Relaxed surfaces of ZrOsTa (P4/nmm)

Miller indices refer to the conventional cell with roughly a = 3.2 Å, c = 10.2 Å. A slab's termination, or an adsorbate's site, needn't be the most stable one. Unless it was free, the lattice is the bulk crystal's, which may come from another functional.

A (110) slab (8 Os, 8 Ta and 8 Zr atoms), relaxed in RPBE:
24
Lattice="4.5633 0 0 0 10.5913 0 0 0 21.845" pbc="T T F"
Zr 0 1.313 7.361
Zr 2.282 9.278 7.361
Os 2.282 2.969 7.642
Ta 0 4.362 7.592
Ta 2.282 6.229 7.592
Os 0 7.623 7.642
Zr 2.282 1.016 9.676
Zr 0 9.575 9.676
Os 0 2.79 9.752
Ta 2.282 4.377 9.805
Ta 0 6.214 9.805
Os 2.282 7.801 9.752
Ta 0 4.377 12.04
Ta 2.282 6.214 12.04
Os 2.282 2.79 12.093
Os 0 7.801 12.093
Zr 0 1.016 12.169
Zr 2.282 9.575 12.169
Os 0 2.969 14.203
Os 2.282 7.623 14.203
Ta 2.282 4.362 14.253
Ta 0 6.229 14.253
Zr 2.282 1.313 14.484
Zr 0 9.278 14.484

A (110) slab with CO added as an adsorbate (1 C, 1 O, 16 Os, 16 Ta and 16 Zr atoms), relaxed in RPBE with the first 24 atoms held:
50
Lattice="9.1266 0 0 0 10.5913 0 0 0 21.845" pbc="T T F"
Zr 0 1.313 6.111
Zr 4.563 1.313 6.111
Zr 2.282 9.278 6.111
Zr 6.845 9.278 6.111
Ta 0 4.362 6.342
Ta 4.563 4.362 6.342
Ta 2.282 6.229 6.342
Ta 6.845 6.229 6.342
Os 2.282 2.969 6.392
Os 6.845 2.969 6.392
Os 0 7.623 6.392
Os 4.563 7.623 6.392
Zr 2.282 1.016 8.426
Zr 6.845 1.016 8.426
Zr 0 9.575 8.426
Zr 4.563 9.575 8.426
Os 0 2.79 8.502
Os 4.563 2.79 8.502
Os 2.282 7.801 8.502
Os 6.845 7.801 8.502
Ta 2.282 4.377 8.555
Ta 6.845 4.377 8.555
Ta 0 6.214 8.555
Ta 4.563 6.214 8.555
Os 2.276 2.793 10.841
Os 6.839 2.789 10.836
Ta 4.561 4.379 10.788
Ta 9.123 4.38 10.78
Ta 2.283 6.195 10.778
Ta 6.841 6.213 10.789
Zr 4.581 1.058 10.904
Zr 9.11 1.054 10.916
Os 0.016 7.782 10.856
Os 4.552 7.806 10.865
Zr 6.866 9.557 10.926
Zr 2.259 9.589 10.978
Os 9.117 2.997 12.943
Os 4.551 2.976 12.953
Ta 2.277 4.381 13.015
Ta 6.829 4.365 13.005
Ta 4.587 6.201 13.012
Ta 9.089 6.207 13.006
Os 2.253 7.489 12.986
Os 6.845 7.615 12.968
Zr 6.832 1.317 13.223
Zr 0.003 9.326 13.35
Zr 4.647 9.287 13.26
Zr 2.223 1.302 13.354
C 2.349 9.53 13.423
O 1.625 10.168 14.521
